Relaxed structures from a DFT study of Ru(EtCp)(dmpd) adsorbed on Ru(0001) precovered with 1.3 (EtCp) per nm²

They can include metastable forms and reference structures, such as a clean host or a free molecule. Learned potentials proposed many of the starting structures, and made any amorphous part.

A slab (C28H38Ru101), relaxed in rev-vdW-DF2 with the first 50 atoms held:
167
Lattice="13.5531 0 0 -6.7765 11.7373 0 0 0 30" pbc="T T F"
Ru 0 1.565 6
Ru 2.711 1.565 6
Ru 5.421 1.565 6
Ru 8.132 1.565 6
Ru 10.842 1.565 6
Ru -1.355 3.912 6
Ru 1.355 3.912 6
Ru 4.066 3.912 6
Ru 6.777 3.912 6
Ru 9.487 3.912 6
Ru -2.711 6.26 6
Ru 0 6.26 6
Ru 2.711 6.26 6
Ru 5.421 6.26 6
Ru 8.132 6.26 6
Ru -4.066 8.607 6
Ru -1.355 8.607 6
Ru 1.355 8.607 6
Ru 4.066 8.607 6
Ru 6.776 8.607 6
Ru -5.421 10.955 6
Ru -2.711 10.955 6
Ru 0 10.955 6
Ru 2.711 10.955 6
Ru 5.421 10.955 6
Ru 1.355 0.782 8.138
Ru 4.066 0.782 8.138
Ru 6.777 0.782 8.138
Ru 9.487 0.782 8.138
Ru 12.198 0.782 8.138
Ru 0 3.13 8.138
Ru 2.711 3.13 8.138
Ru 5.421 3.13 8.138
Ru 8.132 3.13 8.138
Ru 10.843 3.13 8.138
Ru -1.355 5.477 8.138
Ru 1.355 5.477 8.138
Ru 4.066 5.477 8.138
Ru 6.777 5.477 8.138
Ru 9.487 5.477 8.138
Ru -2.711 7.825 8.138
Ru 0 7.825 8.138
Ru 2.711 7.825 8.138
Ru 5.421 7.825 8.138
Ru 8.132 7.825 8.138
Ru -4.066 10.172 8.138
Ru -1.355 10.172 8.138
Ru 1.355 10.172 8.138
Ru 4.066 10.172 8.138
Ru 6.777 10.172 8.138
Ru -1.362 3.908 10.239
Ru 0 1.568 10.273
Ru 2.711 1.572 10.285
Ru 5.421 1.565 10.265
Ru 8.126 1.56 10.275
Ru 10.842 1.564 10.282
Ru 1.354 3.906 10.267
Ru 4.064 3.915 10.277
Ru 6.777 3.917 10.262
Ru 9.483 3.912 10.29
Ru -2.708 6.258 10.279
Ru 0.001 6.255 10.28
Ru 2.711 6.263 10.28
Ru 5.431 6.255 10.277
Ru 8.127 6.265 10.276
Ru -4.067 8.618 10.267
Ru -1.35 8.615 10.293
Ru 1.359 8.609 10.274
Ru 4.064 8.61 10.275
Ru 6.777 8.609 10.278
Ru -5.421 10.953 10.275
Ru -2.719 10.959 10.263
Ru 0.001 10.955 10.258
Ru 2.715 10.954 10.258
Ru 5.423 10.952 10.284
Ru 1.368 0.751 12.329
Ru 4.024 0.806 12.339
Ru 9.538 0.788 12.327
Ru 12.193 0.755 12.338
Ru 2.75 3.123 12.331
Ru 8.136 3.126 12.323
Ru 10.816 3.094 12.331
Ru 5.413 3.162 12.333
Ru 6.749 5.447 12.336
Ru 4.096 5.486 12.331
Ru -2.707 7.842 12.337
Ru 0.015 7.815 12.318
Ru 2.752 7.835 12.33
Ru 5.396 7.832 12.331
Ru -4.078 10.212 12.328
Ru 4.085 10.162 12.337
Ru 6.769 10.191 12.33
Ru 6.781 0.811 12.361
Ru 0.008 3.107 12.397
Ru -1.329 5.468 12.362
Ru 1.391 5.484 12.432
Ru 9.455 5.46 12.36
Ru 8.113 7.855 12.376
Ru -1.354 10.164 12.379
Ru 1.372 10.167 12.427
C -4.028 7.143 14.294
H -2.994 7.597 14.328
C -0.931 4.032 14.442
C -1.078 11.568 14.424
C 6.955 0.574 14.489
C 0.382 3.406 14.523
C 1.354 4.531 14.497
C -0.812 5.488 14.467
C 0.639 5.78 14.51
C 0.65 9.975 14.535
C -0.821 10.142 14.487
C 1.242 11.285 14.496
H 4.747 0.279 14.737
C 9.276 5.742 14.703
C 8.338 7.917 14.706
H 12.524 0.943 14.829
H -1.835 3.511 14.776
H 10.011 4.939 14.75
H 8.322 9.002 14.807
H 1.458 1.576 14.916
H 2.359 4.417 14.912
H 5.346 7.248 14.855
H 2.247 11.501 14.869
H 8.001 2.371 15.014
H -1.52 6.088 15.048
H 1.041 6.691 14.957
H 1.133 9.117 15.005
H -1.498 9.457 14.999
H 6.237 2.506 15.075
C 7.08 1.832 15.318
C 7.95 5.7 15.302
C 7.389 7.016 15.329
C 0.674 2.195 15.397
H 6.104 9.542 15.444
H 7.445 4.792 15.627
C -0.528 1.323 15.742
C 6.004 7.388 15.747
C 5.852 8.823 16.242
H -0.213 0.442 16.322
H 12.275 1.872 16.333
H 1.125 2.568 16.339
H 5.64 6.661 16.493
H 4.81 9.022 16.534
Ru 9.24 6.905 16.573
H -1.745 8.235 16.641
H -3.147 10.18 16.578
C 7.113 1.546 16.826
H 7.967 0.903 17.091
H 6.502 9.021 17.109
H 6.193 1.035 17.15
C -2.411 7.699 17.325
H 7.202 2.48 17.404
C -3.61 9.942 17.547
H -4.656 10.284 17.523
C -3.497 8.466 17.848
H -1.891 6.956 17.927
H 9.277 4.457 17.968
C 9.665 5.472 18.113
H -3.075 10.526 18.314
H -2.85 5.487 18.445
H 7.024 5.08 18.49
C 8.966 7.836 18.534
C 8.705 6.427 18.595
H 8.137 8.49 18.822
H 6.574 6.761 18.89
C 7.334 5.981 19.038
H 7.353 5.72 20.109
